Relaxed structures: amorphous SiO2/HfO2 with an oxide layer of 50% B and 50% Eu

Each slab has the added oxide between SiO2 below and HfO2 above. Learned potentials melted, quenched and relaxed it. DFT then relaxed only its middle, for up to 12 steps.

A slab (B4Eu4Hf24O108Si24), relaxed in r2SCAN:
164
Lattice="10.5 0 0 0 10.5 0 0 0 29" pbc="T T F"
O 3.771 7.743 5.351
O 9.585 5.311 5.455
O 9.933 0.17 5.63
O 9.465 2.635 5.578
O 1.26 6.575 5.629
O 5.697 9.625 5.632
O 1.648 9.165 5.729
O 7.476 1.032 5.992
Si 2.315 7.725 6.048
O 9.752 8.157 6.008
O 6.062 6.858 6.123
Si 5.131 8.196 6.138
Si 10.224 6.617 6.193
Si 9.016 1.282 6.346
O 4.958 1.707 6.329
Si 0.182 9.459 6.345
Si 9.757 3.975 6.383
Si 6.038 0.501 6.455
O 5.662 4.224 6.697
O 0.708 3.971 7.1
Si 4.71 3.021 7.267
O 3.136 3.356 7.295
Si 5.891 5.716 7.297
O 8.655 4.036 7.572
O 2.402 7.455 7.658
O 4.741 8.423 7.709
O 9.818 6.382 7.765
O 0.458 9.829 7.921
O 6.136 0.165 8.015
O 9.345 1.273 7.966
Si 1.774 3.389 8.165
O 4.539 5.926 8.188
O 7.151 5.95 8.286
Si 8.667 5.42 8.406
Si 3.788 7.325 8.465
O 1.317 1.88 8.596
Si 0.189 0.711 8.755
O 5.104 2.772 8.811
Si 5.734 10.254 9.534
O 1.987 4.061 9.622
O 4.107 10.212 9.762
O 9.25 5.576 9.952
O 3.518 7.599 9.979
O 10.23 0.339 10.247
O 6.371 8.906 10.163
O 0.05 8.126 10.278
Si 5.162 2.356 10.354
O 6.141 1.065 10.462
Si 10.236 6.583 10.782
O 3.635 1.933 10.887
O 6.261 6.311 10.916
O 1.263 6.027 10.978
Si 3.343 0.309 11.059
O 5.75 3.634 11.149
Si 2.202 4.696 11.079
Si 0.288 9.559 11.053
O 1.901 9.954 11.132
O 3.726 5.269 11.276
Si 6.28 7.892 11.465
Si 5.349 5.142 11.556
Eu 2.941 7.58 12.038
O 9.675 6.718 12.287
O 7.612 8.241 12.333
O 5.001 7.961 12.411
O 1.823 4.011 12.511
O 10.059 9.345 12.477
O 3.971 10.438 12.495
Si 9.088 8.091 12.982
O 5.524 5.293 13.153
B 1.971 4.657 13.765
O 2.337 8.878 13.844
O 2.262 5.995 13.862
Si 3.28 10.221 13.966
O 2.299 1.005 14.168
O 9.138 7.902 14.557
Si 5.334 4.919 14.672
O 1.875 3.865 14.914
O 9.924 2.805 15.037
O 4.479 3.604 15.01
O 4.41 9.801 15.058
O 6.819 1.057 15.312
O 6.754 4.662 15.396
Hf 1.156 1.889 15.483
O 4.524 6.142 15.516
Eu 2.368 7.67 15.689
Eu 8.185 6.447 15.893
O 6.182 7.833 16.136
Hf 6.261 2.679 16.235
B 9.753 3.45 16.235
O 10.418 0.213 16.338
Hf 5.968 10.116 16.333
B 5.051 7.165 16.381
O 2.256 10.322 16.512
Hf 3.092 4.31 16.635
O 9.214 4.614 16.57
B 0.963 9.96 16.841
O 1.706 5.909 16.877
O 4.943 1.373 16.968
O 2.41 2.471 17.048
O 10.439 2.685 17.266
O 4.113 7.431 17.343
O 4.898 3.956 17.422
O 0.866 8.693 17.445
O 7.793 2.416 17.533
O 7.709 9.914 17.643
Hf 9.204 0.949 17.988
O 8.346 6.881 17.965
Hf 3.319 0.727 18.096
O 4.911 9.826 18.088
O 1.045 0.728 18.589
O 2.575 4.479 18.772
Hf 1.197 6.073 18.814
Hf 1.101 2.86 19.079
Eu 8.236 4.086 19.135
Hf 8.133 8.428 19.065
O 10.494 4.616 19.219
Hf 4.397 8.336 19.236
Hf 4.949 3.739 19.416
O 9.504 9.978 19.392
Hf 0.898 9.323 19.478
O 2.896 9.749 19.461
O 6.302 5.047 19.561
O 3.008 2.068 19.654
O 9.701 2.136 19.676
O 6.206 2.304 19.735
O 2.676 7.196 19.709
O 10.227 7.472 19.666
O 6.293 7.852 19.685
O 4.584 3.331 21.349
O 1.078 3.332 21.356
O 8.082 3.332 21.352
O 1.083 8.583 21.366
O 4.585 8.584 21.366
O 8.087 8.586 21.367
O 4.584 6.057 21.549
O 1.083 0.805 21.553
O 4.583 0.804 21.552
O 8.083 0.805 21.56
O 1.085 6.057 21.553
O 8.084 6.06 21.554
Hf 2.833 1.921 21.836
Hf 6.333 1.92 21.837
Hf 9.832 1.923 21.841
Hf 2.835 7.174 21.847
Hf 6.334 7.175 21.846
Hf 9.835 7.175 21.848
Hf 1.083 4.586 22.94
Hf 4.583 4.584 22.934
Hf 8.082 4.584 22.938
Hf 1.083 9.839 22.948
Hf 4.582 9.838 22.949
Hf 8.083 9.837 22.952
O 2.834 3.293 23.305
O 6.332 3.29 23.307
O 9.829 3.292 23.313
O 2.833 8.545 23.32
O 6.335 8.542 23.322
O 9.836 8.544 23.323
O 2.833 0.488 23.37
O 6.33 0.486 23.373
O 9.834 0.487 23.374
O 2.835 5.733 23.367
O 6.331 5.731 23.367
O 9.833 5.733 23.368

A slab (B4Eu4Hf24O108Si24), relaxed in r2SCAN:
164
Lattice="10.5 0 0 0 10.5 0 0 0 29" pbc="T T F"
O 0.125 0.099 5.234
O 0.422 7.996 5.292
O 2.744 9.601 5.441
O 8.546 9.056 5.538
O 8.246 1.367 5.659
Si 1.164 9.407 5.7
O 7.656 3.997 5.843
O 8.871 6.288 5.801
Si 9.131 0.048 5.941
Si 9.46 7.758 6.021
O 4.395 0.877 6.391
O 6.388 6.367 6.378
O 4.925 8.612 6.456
Si 7.792 2.586 6.648
Si 7.702 5.45 6.577
Si 3.871 9.848 6.626
O 3.899 6.18 7.098
Si 5.206 7.167 7.139
O 3.931 3.467 7.202
O 6.352 2.299 7.302
O 1.158 9.436 7.311
Si 4.771 2.083 7.434
O 9.299 10.493 7.57
O 9.624 7.905 7.657
O 8.867 2.793 7.859
Si 3.706 4.853 8.034
Si 10.282 9.322 8.118
O 7.91 5.144 8.183
O 3.472 9.816 8.214
O 2.251 5.004 8.733
O 5.641 7.363 8.704
O 4.45 1.598 8.947
Si 8.786 3.986 8.97
O 10.234 4.64 9.117
O 4.882 4.88 9.145
Si 3.489 0.405 9.416
O 2.097 1.172 9.7
O 10.291 9.518 9.733
Si 1.126 4.849 9.84
Si 5.109 6.329 9.848
O 3.643 6.895 10.196
O 8.262 3.605 10.47
O 8.059 0.468 10.609
O 1.041 6.29 10.667
Si 9.694 0.093 10.775
O 1.47 3.621 10.812
O 4.036 10.243 10.774
O 10.487 1.486 10.911
Si 1.542 1.993 11.001
Si 2.389 7.141 11.138
O 5.903 6.037 11.204
O 2.214 8.748 11.195
B 3.359 9.456 11.671
Si 8.359 3.622 12.114
Si 7.967 0.507 12.25
O 2.353 1.717 12.33
O 9.392 10.128 12.364
O 4.515 3.881 12.462
Si 5.614 5.023 12.47
O 2.583 6.467 12.592
O 9.582 4.462 12.743
O 8.28 2.055 12.763
O 7.053 4.324 12.751
O 3.824 9.269 12.904
O 6.864 10.323 13.172
Eu 0.447 6.126 13.346
O 5.28 6.092 13.694
Eu 3.711 2.407 13.877
O 1.146 8.229 13.936
Eu 3.436 7.668 14.267
O 0.82 0.556 14.485
Si 6.207 10.323 14.693
O 5.145 0.992 14.756
Si 1.061 9.542 14.875
B 5.568 5.7 15.046
O 5.535 8.81 15.009
O 1.756 5.427 15.07
Eu 9.386 1.167 15.332
O 10.336 3.543 15.326
O 4.748 4.454 15.375
O 6.922 5.581 15.376
O 9.597 6.499 15.368
Hf 8.525 4.606 15.704
O 10.14 9.221 15.74
O 7.491 10.276 15.729
Si 1.274 4.09 15.816
O 7.845 2.767 15.918
O 2.374 2.892 15.897
O 2.344 9.324 15.898
O 4.94 6.768 15.961
B 5.581 7.982 16.111
Si 9.894 7.732 16.367
B 4.804 4.291 16.706
O 6.014 8.387 17.327
O 5.891 3.925 17.434
O 0.668 7.387 17.362
O 1.12 4.425 17.48
O 8.786 8.061 17.542
O 3.716 4.572 17.594
O 1.108 0.91 17.655
O 8.919 0.944 17.675
O 8.775 4.41 17.681
O 3.617 0.907 17.779
O 6.37 0.971 17.805
O 3.336 7.858 17.91
Hf 2.392 9.752 17.909
Hf 7.488 9.785 17.887
Hf 2.315 2.502 17.987
Hf 7.509 2.631 17.984
Hf 2.279 6.157 18.095
Hf 10.235 0.854 19.212
Hf 10.068 4.443 19.249
Hf 4.968 7.901 19.221
O 0.803 9.471 19.178
Hf 4.994 0.931 19.285
O 0.798 2.701 19.348
Hf 5.048 4.485 19.329
O 5.975 6.209 19.255
Hf 10.011 7.787 19.267
O 6.115 9.605 19.441
O 0.862 6.102 19.473
O 3.553 2.708 19.627
O 6.129 2.732 19.579
O 8.798 9.65 19.625
O 8.811 2.659 19.654
O 3.484 6.039 19.712
O 3.573 9.706 19.676
O 8.894 6.149 19.755
O 4.693 0.9 21.335
O 9.945 0.901 21.346
O 4.693 4.407 21.34
O 9.944 4.404 21.347
O 4.692 7.9 21.337
O 9.945 7.898 21.346
O 2.166 0.9 21.532
O 7.417 0.901 21.536
O 2.163 4.404 21.527
O 7.418 4.402 21.537
O 2.163 7.897 21.533
O 7.417 7.902 21.539
Hf 3.282 2.653 21.814
Hf 8.535 2.651 21.827
Hf 3.283 6.151 21.819
Hf 8.535 6.153 21.83
Hf 3.281 9.649 21.816
Hf 8.533 9.652 21.829
Hf 0.7 0.899 22.927
Hf 5.943 0.9 22.921
Hf 0.701 4.4 22.928
Hf 5.947 4.402 22.924
Hf 0.698 7.899 22.931
Hf 5.942 7.901 22.925
O 1.848 2.653 23.344
O 4.65 2.652 23.289
O 7.091 2.651 23.348
O 9.905 2.651 23.301
O 4.649 6.16 23.298
O 9.902 6.157 23.307
O 1.848 9.648 23.35
O 4.65 9.652 23.29
O 9.906 9.653 23.3
O 1.847 6.146 23.351
O 7.091 6.15 23.352
O 7.092 9.652 23.352

A slab (B4Eu4Hf24O108Si24), relaxed in r2SCAN:
164
Lattice="10.5 0 0 0 10.5 0 0 0 29" pbc="T T F"
O 7.008 1.477 5.253
O 7.602 4.289 5.286
O 7.91 9.407 5.339
O 3.692 1.853 5.454
O 8.846 6.849 5.512
O 3.615 4.779 5.554
O 2.352 7.379 5.629
O 5.194 10.15 5.657
O 0.074 8.82 5.862
Si 6.789 10.482 5.898
Si 7.038 2.917 6.023
O 2.514 9.981 5.955
Si 9.007 8.393 6.064
Si 3.836 0.393 6.207
Si 3.943 3.288 6.208
Si 7.943 5.652 6.159
Si 1.629 8.667 6.35
Si 2.973 6.073 6.376
O 6.534 6.389 6.471
O 5.534 3.272 6.564
O 1.665 5.462 7.128
O 8.116 2.613 7.189
O 2.869 3.189 7.438
O 4.109 6.675 7.382
O 8.678 5.124 7.523
O 6.96 10.434 7.518
O 0.127 3.354 7.741
O 8.649 8.45 7.663
O 3.984 0.674 7.813
Si 5.672 6.67 7.802
Si 1.584 4.051 7.906
Si 9.042 3.619 8.037
O 1.655 8.47 7.976
Si 7.398 9.168 8.439
O 6.181 8.06 8.498
O 5.913 5.393 8.77
Si 4.226 0.487 9.4
Si 1.84 8.984 9.444
O 1.528 4.427 9.528
O 8.827 3.327 9.627
O 0.505 9.853 9.659
O 7.955 9.673 9.86
O 3.062 9.96 9.861
O 4.181 1.978 9.988
O 5.591 10.417 10.066
O 2.065 7.572 10.17
Si 5.658 5.536 10.419
O 9.922 1.214 10.533
B 0.042 0.047 10.718
O 9.897 5.634 10.948
O 4.399 6.527 10.897
Si 6.987 10.485 10.904
O 5.341 4.075 11.005
Si 0.838 4.8 10.954
O 7.083 6.04 11.036
Si 8.922 2.479 11.08
O 7.479 1.546 11.2
Si 4.453 2.79 11.351
Si 2.86 6.912 11.405
O 0.344 3.442 11.739
Si 8.467 5.468 11.762
O 1.951 5.632 11.803
O 2.994 3.075 11.957
O 8.174 3.855 12.005
O 0.286 9.887 11.975
O 7.072 9.728 12.306
O 2.59 8.097 12.529
O 5.088 1.965 12.666
O 9.467 2.028 12.812
B 0.187 2.665 12.906
Si 1.637 9.384 12.856
O 2.593 0.136 13.051
O 8.485 6.334 13.144
Hf 3.071 1.98 13.597
Eu 7.229 2.195 13.645
Eu 8.76 9.115 13.628
O 4.544 5.747 13.736
O 1.126 2.499 13.874
O 0.664 8.977 14.15
B 4.635 4.537 14.262
Eu 6.584 6.484 14.33
O 6.019 4.111 14.52
O 8.247 0.416 14.707
O 3.659 3.69 14.748
O 7.411 8.414 15.39
O 3.304 1.159 15.614
O 2.707 9.072 15.679
Si 1.108 8.969 15.751
O 5.189 9.591 15.939
O 6.487 1.821 16.004
O 8.341 3.929 16.168
O 0.658 7.511 16.278
Si 3.718 10.201 16.253
Hf 7.111 10.329 16.262
O 6.136 5.889 16.442
O 0.415 10.213 16.482
Hf 6.317 3.75 16.616
Eu 2.442 2.983 16.686
O 0.215 4.251 16.66
B 9.457 3.621 16.867
Hf 5.641 7.592 17.395
Hf 0.244 6.1 17.504
O 4.472 3.226 17.636
O 3.82 7.057 17.71
O 8.502 0.115 17.782
O 3.59 10.242 17.85
O 9.402 2.723 17.933
O 8.942 6.465 17.965
Hf 0.003 0.664 18.201
O 1.604 1.792 18.236
O 6.462 9.314 18.221
O 6.753 3.853 18.651
O 1.522 6.061 18.957
O 6.11 6.788 19.136
O 0.925 9.834 19.286
Hf 4.994 2.931 19.53
Hf 3.33 6.512 19.526
Hf 8.255 2.942 19.633
Hf 2.796 10.2 19.619
Hf 7.62 10.193 19.579
O 6.626 1.562 19.723
Hf 7.968 6.571 19.664
O 9.216 1.154 20.063
O 3.894 1.375 20.145
O 4.159 4.728 20.107
O 3.651 8.41 20.143
O 8.609 8.406 20.096
O 8.92 4.783 20.163
O 2.581 3.068 21.776
O 7.83 3.058 21.776
O 2.58 6.577 21.779
O 7.83 6.561 21.78
O 2.58 10.075 21.782
O 7.83 10.057 21.782
O 5.109 3.066 21.972
O 10.359 3.065 21.978
O 5.109 6.569 21.974
O 10.357 6.57 21.979
O 5.109 10.066 21.975
O 10.359 10.068 21.978
Hf 3.994 1.316 22.261
Hf 9.245 1.315 22.263
Hf 3.997 4.817 22.257
Hf 9.247 4.814 22.263
Hf 3.993 8.318 22.265
Hf 9.243 8.317 22.266
Hf 1.335 3.068 23.364
Hf 6.582 3.06 23.362
Hf 1.332 6.571 23.366
Hf 6.58 6.561 23.365
Hf 1.33 10.07 23.369
Hf 6.579 10.061 23.366
O 2.628 1.324 23.738
O 7.874 1.309 23.735
O 2.63 4.821 23.73
O 7.879 4.805 23.735
O 2.625 8.322 23.739
O 7.874 8.306 23.74
O 0.184 1.32 23.794
O 5.433 1.314 23.789
O 0.19 4.82 23.789
O 5.437 4.814 23.786
O 0.182 8.322 23.795
O 5.432 8.314 23.793

A slab (B4Eu4Hf24O108Si24), relaxed in r2SCAN:
164
Lattice="10.5 0 0 0 10.5 0 0 0 29" pbc="T T F"
O 0.666 5.363 5.176
O 9.705 2.914 5.258
O 2.442 7.147 5.546
O 4.953 0.424 5.617
O 10.183 0.298 5.685
O 7.594 1.298 5.696
O 0.193 8.203 5.782
O 2.316 9.972 5.783
Si 9.18 1.547 6.035
Si 10.303 4.247 5.992
O 4.221 5.457 6.024
Si 0.956 6.766 5.999
O 5.508 2.968 6.152
O 4.506 8.368 6.244
Si 0.749 9.684 6.248
Si 6.073 1.426 6.299
O 6.653 5.391 6.289
Si 3.874 9.891 6.319
O 9.153 5.271 6.45
Si 3.725 6.947 6.482
Si 5.353 4.503 6.669
O 0.578 3.699 7.313
Si 7.882 5.614 7.295
O 9.308 1.839 7.633
O 0.909 6.389 7.598
O 6.154 0.969 7.864
O 7.91 7.113 7.945
O 0.769 9.697 7.881
O 3.804 10.355 7.883
O 3.369 6.848 8.078
O 5.13 4.514 8.29
Si 10.492 2.656 8.408
O 7.689 4.542 8.516
Si 4.909 0.551 8.833
O 1.204 1.643 8.786
Si 2.011 6.292 8.784
Si 1.02 0.059 9.25
Si 6.317 4.572 9.407
O 1.962 4.819 9.41
O 4.246 1.862 9.611
Si 7.77 7.028 9.635
O 9.764 3.224 9.706
O 1.808 7.411 9.931
O 6.554 6.016 10.107
O 2.288 9.961 10.1
O 5.548 10.28 10.057
O 7.131 8.37 10.236
O 9.206 6.603 10.347
O 10.249 10.449 10.296
O 6.052 3.492 10.554
O 4.293 8.155 10.661
Si 2.695 8.503 10.729
Si 4.619 2.754 10.941
Si 5.725 8.918 10.852
Si 2.02 4.397 10.98
O 3.571 4.033 11.21
Si 10.045 3.091 11.288
O 1.168 3.089 11.374
Si 9.969 5.924 11.641
O 1.114 5.652 11.66
Si 9.811 0.186 11.86
O 9.307 4.433 11.854
O 9.493 1.786 12.019
O 4.797 2.024 12.336
O 2.254 8.414 12.284
O 8.451 9.957 12.294
O 5.946 9.171 12.437
O 0.502 10.255 12.837
O 9.685 6.896 12.923
Si 7.312 9.452 13.325
Si 1.679 9.347 13.523
B 8.435 6.858 13.617
O 0.501 4.335 13.914
O 7.956 5.626 13.896
O 7.776 8.01 13.915
O 3.564 5.292 14.113
Eu 4.631 0.952 14.241
Eu 5.916 4.538 14.163
O 2.824 10.289 14.153
O 6.804 0.03 14.42
O 7.468 2.952 14.399
Eu 1.467 6.152 14.423
Hf 9.261 3.974 14.617
O 1.272 8.373 14.737
O 4.043 3.199 15.094
B 3.368 4.388 15.133
O 9.655 2.189 15.634
O 9.316 10.401 15.689
Hf 7.589 1.398 15.844
B 10.092 0.954 16.102
O 2.513 4.783 16.132
O 9.535 5.065 16.149
O 5.704 1.893 16.166
O 5.956 4.989 16.159
O 3.522 1.221 16.371
B 4.356 2.351 16.472
Eu 2.374 9.88 16.792
O 0.42 0.717 17.163
O 3.909 8.542 17.363
O 7.804 0.491 17.603
O 7.759 3.034 17.591
O 7.957 8.238 17.568
O 0.627 8.546 17.635
O 4.234 3.223 17.653
O 0.725 3.147 17.819
Hf 9.349 9.572 17.849
Hf 9.479 4.282 17.997
Hf 6.218 4.505 18.02
Hf 2.231 4.46 18.154
O 0.445 5.554 18.561
O 7.982 5.43 18.677
O 2.782 6.23 18.834
O 5.628 6.237 18.778
O 2.48 0.784 19.026
Hf 4.222 7.707 19.072
Hf 0.684 1.69 19.227
Hf 7.474 7.329 19.198
Hf 0.913 7.394 19.232
O 5.834 0.809 19.288
Hf 7.637 1.684 19.252
Hf 4.199 1.809 19.313
O 9.531 0.518 19.384
O 9.445 3.103 19.712
O 2.531 3.29 19.742
O 5.977 3.294 19.69
O 9.467 8.242 19.656
O 5.972 8.545 19.765
O 2.463 8.568 19.789
O 0.722 7.294 21.349
O 0.714 2.043 21.367
O 4.216 2.041 21.362
O 7.715 2.045 21.362
O 4.216 7.292 21.36
O 7.716 7.295 21.353
O 0.72 9.824 21.546
O 0.722 4.569 21.551
O 4.219 4.568 21.552
O 7.719 4.572 21.55
O 4.221 9.82 21.559
O 7.718 9.822 21.553
Hf 2.47 3.453 21.846
Hf 5.969 3.455 21.841
Hf 9.468 3.457 21.847
Hf 2.469 8.706 21.838
Hf 5.97 8.707 21.843
Hf 9.469 8.709 21.832
Hf 0.718 0.788 22.947
Hf 4.22 0.792 22.948
Hf 7.719 0.793 22.946
Hf 0.722 6.046 22.935
Hf 4.221 6.039 22.943
Hf 7.72 6.044 22.938
O 2.469 2.085 23.322
O 5.967 2.086 23.317
O 9.462 2.089 23.324
O 2.464 7.337 23.313
O 5.972 7.335 23.315
O 9.47 7.34 23.303
O 2.471 4.895 23.367
O 5.97 4.893 23.366
O 9.471 4.9 23.365
O 2.465 10.143 23.366
O 5.972 10.143 23.374
O 9.471 10.145 23.363

A slab (B4Eu4Hf24O108Si24), relaxed in r2SCAN:
164
Lattice="10.5 0 0 0 10.5 0 0 0 29" pbc="T T F"
O 9.567 7.525 5.086
O 6.724 8.22 5.065
O 1.742 6.793 5.542
O 4.538 7.1 5.586
Si 8.147 7.855 5.854
Si 5.357 8.448 6.003
Si 0.199 6.823 6.064
O 7.968 3.675 6.235
O 10.166 5.298 6.314
Si 3.17 6.574 6.314
O 4.016 9.436 6.345
O 6.979 1.038 6.527
O 5.403 3.307 6.515
O 3.407 5.007 6.566
O 8.493 9.266 6.636
O 7.877 6.436 6.699
Si 6.842 2.643 6.863
Si 8.683 5.002 6.92
Si 7.304 10.127 7.348
O 6.141 8.973 7.36
Si 4.506 4.257 7.481
O 0.11 7.643 7.466
O 3.148 7.397 7.719
Si 3.329 9.028 7.794
O 1.824 9.548 8.043
O 5.345 5.358 8.395
O 6.963 2.756 8.473
O 3.683 3.305 8.493
O 8.854 4.557 8.494
Si 0.592 8.653 8.63
O 7.638 0.006 8.874
O 9.391 1.949 9.12
O 4.172 9.455 9.11
O 10.077 9.801 9.114
Si 8.376 3.189 9.171
Si 9.023 0.412 9.583
O 0.991 7.628 9.834
Si 3.073 3.902 9.945
O 1.949 5.115 9.899
Si 5.406 5.746 10.005
O 4.532 7.093 10.16
O 6.976 5.807 10.488
Si 4.538 8.69 10.508
Si 0.924 6.203 10.627
O 2.384 2.696 10.748
O 8.136 3.604 10.708
O 4.491 4.493 10.697
O 9.839 5.732 10.7
O 8.657 0.542 11.138
Si 8.37 5.211 11.241
O 5.989 8.915 11.216
O 3.511 9.249 11.642
O 4.884 1.089 11.655
Eu 6.379 2.575 11.993
O 0.167 1.864 12.124
Si 1.741 2.26 12.195
O 1.511 6.375 12.17
O 8.027 8.036 12.384
Si 3.859 0.155 12.453
Si 9.298 1.119 12.543
Si 6.4 8.036 12.543
O 0.072 8.174 12.471
O 2.449 0.903 12.669
O 5.564 6.699 12.69
O 8.331 5.053 12.8
O 1.949 3.57 13.131
B 0.868 7.223 13.051
O 8.235 2.118 13.2
Si 9.236 8.677 13.229
O 9.371 10.27 13.433
O 6.02 3.749 13.661
Eu 4.441 5.198 13.891
O 4.472 10.355 13.931
O 6.281 8.796 14.009
O 0.94 7.148 14.419
Hf 8.255 3.921 14.577
B 5.567 9.864 14.573
Si 1.429 3.678 14.744
O 9.227 8.023 14.732
O 10.318 3.835 14.79
O 1.984 2.239 15.261
O 2.43 4.859 15.308
B 0.001 7.69 15.313
O 7.822 5.475 15.593
O 6.059 10.302 15.739
O 5.005 5.992 15.775
O 7.281 2.832 16.011
Eu 7.193 7.485 16.134
Si 2.819 1.872 16.623
O 4.391 2.388 16.556
O 0.157 7.917 16.595
O 2.821 0.288 16.902
Hf 6.174 1.415 16.964
Hf 3.237 5.932 16.973
O 3.114 7.812 17.025
Eu 6.515 4.491 17.532
O 1.978 2.729 17.721
O 8.121 8.924 17.689
O 7.425 6.409 18.044
O 0.345 0.349 18.056
O 7.81 0.948 18.156
Hf 10.121 8.985 18.248
O 5.103 0.243 18.293
O 4.62 5.48 18.311
Hf 3.26 9.446 18.276
O 1.695 5.371 18.358
O 4.95 8.354 18.781
O 6.048 2.622 18.879
O 8.265 4.006 19.048
O 1.58 8.518 19.048
Hf 6.699 9.441 19.069
B 10.415 0.831 19.244
Hf 1.435 3.529 19.375
O 10.274 2.198 19.535
O 9.812 7.461 19.486
Hf 8.035 2.13 19.698
Hf 8.359 6.043 19.785
Hf 4.581 1.569 19.938
Hf 1.274 6.704 19.872
Hf 5.093 6.651 19.899
O 3.145 2.94 20.079
O 9.849 10.411 20.111
O 3.329 0.014 20.156
O 6.927 7.856 20.173
O 10.38 5.16 20.317
O 6.603 0.468 20.402
O 6.511 5.311 20.383
O 3.149 6.064 20.397
O 1.375 1.409 21.966
O 4.887 1.41 21.963
O 8.38 1.416 21.963
O 1.384 6.658 21.958
O 4.879 6.661 21.961
O 8.379 6.664 21.958
O 1.381 4.129 22.154
O 4.88 4.131 22.151
O 8.38 4.136 22.158
O 1.378 9.381 22.155
O 4.88 9.383 22.16
O 8.379 9.386 22.154
Hf 6.63 0.001 22.448
Hf 10.129 0.001 22.447
Hf 3.13 5.247 22.441
Hf 6.629 5.25 22.441
Hf 10.131 5.248 22.441
Hf 3.129 10.495 22.446
Hf 1.379 2.662 23.549
Hf 4.881 2.664 23.545
Hf 8.38 2.663 23.55
Hf 1.378 7.909 23.544
Hf 4.879 7.91 23.547
Hf 8.378 7.914 23.543
O 3.132 1.367 23.916
O 6.634 1.369 23.923
O 10.127 1.368 23.924
O 3.13 6.615 23.916
O 6.628 6.618 23.915
O 10.132 6.617 23.912
O 3.131 3.809 23.971
O 6.627 3.812 23.97
O 10.131 3.811 23.973
O 3.126 9.057 23.974
O 6.63 9.059 23.973
O 10.127 9.058 23.971

A slab (B4Eu4Hf24O108Si24), relaxed in r2SCAN:
164
Lattice="10.5 0 0 0 10.5 0 0 0 29" pbc="T T F"
O 8.241 4.316 5.166
O 5.349 4.508 5.298
O 0.232 5.026 5.285
O 10.277 2.437 5.687
O 2.716 5.594 5.699
O 0.695 7.567 5.755
Si 9.689 3.949 5.871
O 0.072 10.287 5.934
Si 6.854 4.629 5.98
O 8.18 1.117 6.127
Si 1.188 6.043 6.102
O 2.595 9.152 6.114
Si 3.985 4.705 6.224
O 5.634 1.477 6.347
Si 0.996 9.025 6.422
Si 9.772 1.103 6.485
O 3.477 3.138 6.462
O 6.851 6.189 6.49
O 5.046 8.304 6.927
Si 7.044 1.832 7.042
O 6.988 3.467 7.132
Si 4.295 1.884 7.159
Si 3.743 9.258 7.263
Si 5.669 6.847 7.429
O 3.729 0.395 7.477
O 9.613 4.097 7.498
O 4.532 5.652 7.474
O 0.929 5.877 7.713
O 0.747 9.041 8.033
O 9.845 1.242 8.137
O 7.288 1.22 8.538
O 4.702 2.615 8.544
Si 10.188 5.199 8.537
O 3.22 8.6 8.656
O 8.946 6.193 8.821
O 6.398 7.083 8.854
Si 8.703 1.634 9.269
Si 1.721 8.713 9.287
O 8.314 3.185 9.673
Si 7.73 6.754 9.72
O 0.466 4.506 9.772
O 1.172 7.392 10.071
Si 4.399 2.69 10.15
O 2.916 3.395 10.447
O 1.78 9.857 10.44
O 8.103 7.987 10.624
O 9.19 0.951 10.658
O 7.265 5.497 10.668
O 4.302 1.244 10.842
O 5.749 3.404 10.755
Si 7.303 3.89 10.752
Si 1.531 4.119 10.935
Si 1.212 6.891 11.614
O 2.026 5.493 11.675
O 5.175 9.373 11.68
O 0.505 3.292 11.934
Si 4.503 0.245 12.103
O 8.092 3.574 12.138
Si 1.714 9.699 12.056
Si 9.37 0.496 12.212
O 10.253 6.58 12.261
Eu 6.908 8.273 12.398
O 1.866 8.115 12.475
O 0.271 10.255 12.502
O 8.083 10.171 12.674
Si 9.589 3.356 12.762
O 2.956 10.473 12.762
O 9.358 1.801 13.28
O 5.177 0.968 13.396
O 9.685 4.561 13.846
Si 9.736 6.195 13.758
O 8.321 6.976 14.073
O 6.285 9.158 14.404
Eu 7.147 0.785 14.504
O 4.079 6.158 14.677
O 0.1 6.868 14.966
O 2.666 2.361 15.12
Eu 3.712 0.439 15.211
B 4.523 5.312 15.607
B 5.931 8.553 15.553
O 8.583 9.891 15.582
O 2.066 9.401 15.706
Eu 2.41 7.152 15.797
Hf 8.885 7.805 15.936
O 4.643 8.657 16.02
O 0.252 0.608 16.133
O 1.004 4.488 16.146
O 5.724 1.139 16.23
Si 2.307 3.501 16.162
O 5.746 5.217 16.219
O 3.52 4.588 16.346
O 6.847 8.011 16.446
B 9.598 10.27 16.491
B 1.08 9.871 16.569
O 10.366 8.955 16.707
O 9.099 6.483 17.542
O 2.072 2.723 17.621
O 9.161 0.296 17.771
O 1.397 6.766 17.765
Hf 0.269 5.155 17.895
O 3.973 6.792 17.864
O 1.464 10.27 17.909
O 4.046 10.281 17.931
O 9.78 3.244 17.995
Hf 5.211 8.465 18.052
Hf 5.463 1.256 18.224
Hf 0.413 1.511 18.205
O 4.735 3.174 18.236
Hf 5.378 5.149 18.184
O 6.524 9.895 18.646
O 6.359 6.979 18.883
O 7.16 4.654 18.961
O 7.149 1.756 19.215
O 1.697 4.801 19.331
Hf 8.212 6.641 19.404
Hf 2.644 6.761 19.449
Hf 3.046 3.163 19.464
Hf 8.437 3.252 19.487
Hf 2.723 10.119 19.526
Hf 8.232 10.363 19.474
O 1.725 1.511 19.745
O 8.959 8.485 19.792
O 4.178 5.03 19.922
O 9.531 5.091 19.894
O 1.718 8.444 19.855
O 4.241 8.509 19.885
O 4.258 1.407 19.968
O 9.589 1.457 19.953
O 3.064 3.242 21.577
O 8.314 3.235 21.578
O 3.063 6.737 21.577
O 8.313 6.739 21.577
O 3.062 10.235 21.576
O 8.312 10.238 21.578
O 0.344 3.236 21.773
O 5.592 3.237 21.775
O 0.342 6.732 21.774
O 5.592 6.738 21.772
O 0.34 10.235 21.774
O 5.593 10.238 21.774
Hf 4.481 1.486 22.058
Hf 9.729 1.487 22.06
Hf 4.478 4.987 22.06
Hf 9.729 4.984 22.06
Hf 4.478 8.488 22.059
Hf 9.728 8.484 22.059
Hf 1.816 3.236 23.163
Hf 7.066 3.236 23.164
Hf 1.816 6.734 23.163
Hf 7.064 6.737 23.162
Hf 1.815 10.235 23.161
Hf 7.066 10.237 23.165
O 3.112 1.488 23.529
O 8.363 1.49 23.535
O 3.112 4.989 23.536
O 8.36 4.987 23.532
O 3.113 8.486 23.534
O 8.364 8.487 23.536
O 0.671 1.486 23.586
O 5.92 1.486 23.589
O 0.669 4.984 23.59
O 5.919 4.988 23.587
O 0.671 8.484 23.584
O 5.921 8.489 23.586
